Relaxed crystal structures

Tl2Hg3S4 (Ibam), no spin, relaxed in r2SCAN+rVV10:
{"group": "Ibam", "cell": {"a": 6.164, "b": 10.917, "c": 13.78}, "sites": [["Tl", "8j", 0.2182, 0.3812, 0], ["Hg", "4a", 0, 0, 0.25], ["Hg", "8g", 0, 0.3429, 0.25], ["S", "16k", 0.2284, 0.1315, 0.1309]]}

Cs2Hg3S4 (C2/c), no spin, relaxed in r2SCAN+rVV10:
{"group": "C2/c", "cell": {"a": 12.706, "b": 6.736, "c": 14.428, "beta": 118.92}, "sites": [["Cs", "8f", 0.3766, 0.8227, 0.4639], ["Hg", "4e", 0, 0.8785, 0.25], ["Hg", "8f", 0.1491, 0.3613, 0.3236], ["S", "8f", 0.1091, 0.1068, 0.4135], ["S", "8f", 0.1521, 0.6455, 0.2301]]}

Tl2Hg3S4 (C2), relaxed in r2SCAN+rVV10:
{"group": "C2", "cell": {"a": 11.891, "b": 11.89, "c": 7.354, "beta": 111.82}, "sites": [["Tl", "2b", 0, 0.1991, 0.5], ["Tl", "2b", 0, 0.625, 0.5], ["Tl", "4c", 0.2163, 0.9185, 0.4996], ["Hg", "4c", 0.2693, 0.2838, -0.0039], ["Hg", "4c", 0.1286, 0.0428, -0.0113], ["Hg", "2a", 0, 0.6444, 0], ["Hg", "2a", 0, 0.3814, 0], ["S", "4c", 0.1915, 0.1755, 0.2399], ["S", "4c", 0.9373, 0.9006, 0.2474], ["S", "4c", 0.6893, 0.155, 0.2548], ["S", "4c", 0.4131, 0.9008, 0.2377]]}

Hg3Au2S4 (C2/c), relaxed in r2SCAN+rVV10:
{"group": "C2/c", "cell": {"a": 12.31, "b": 6.726, "c": 12.013, "beta": 118.2}, "sites": [["Au", "4a", 0, 0, 0], ["Au", "4b", 0, 0.5, 0], ["Hg", "4e", 0, 0.2733, 0.25], ["Hg", "8f", 0.1502, 0.7678, 0.3239], ["S", "8f", 0.1539, 0.4822, 0.4426], ["S", "8f", 0.1465, 0.0533, 0.2058]]}

Hg3Au2S4 (I222), no spin, relaxed in r2SCAN+rVV10:
{"group": "I222", "cell": {"a": 10.678, "b": 6.13, "c": 6.744}, "sites": [["Hg", "2a", 0, 0, 0], ["Hg", "4f", 0.1556, 0, 0.5], ["Au", "4j", 0, 0.5, 0.2679], ["S", "8k", 0.1475, 0.2324, 0.2196]]}

Hg3Au2S4 (P-42c), relaxed in r2SCAN+rVV10:
{"group": "P-42c", "cell": {"a": 6.462, "c": 10.509}, "sites": [["Hg", "2a", 0, 0, 0.25], ["Hg", "4m", 0, 0.5, 0.4066], ["Au", "4h", 0.5, 0.2691, 0.25], ["S", "8n", 0.2379, 0.2205, 0.3951]]}
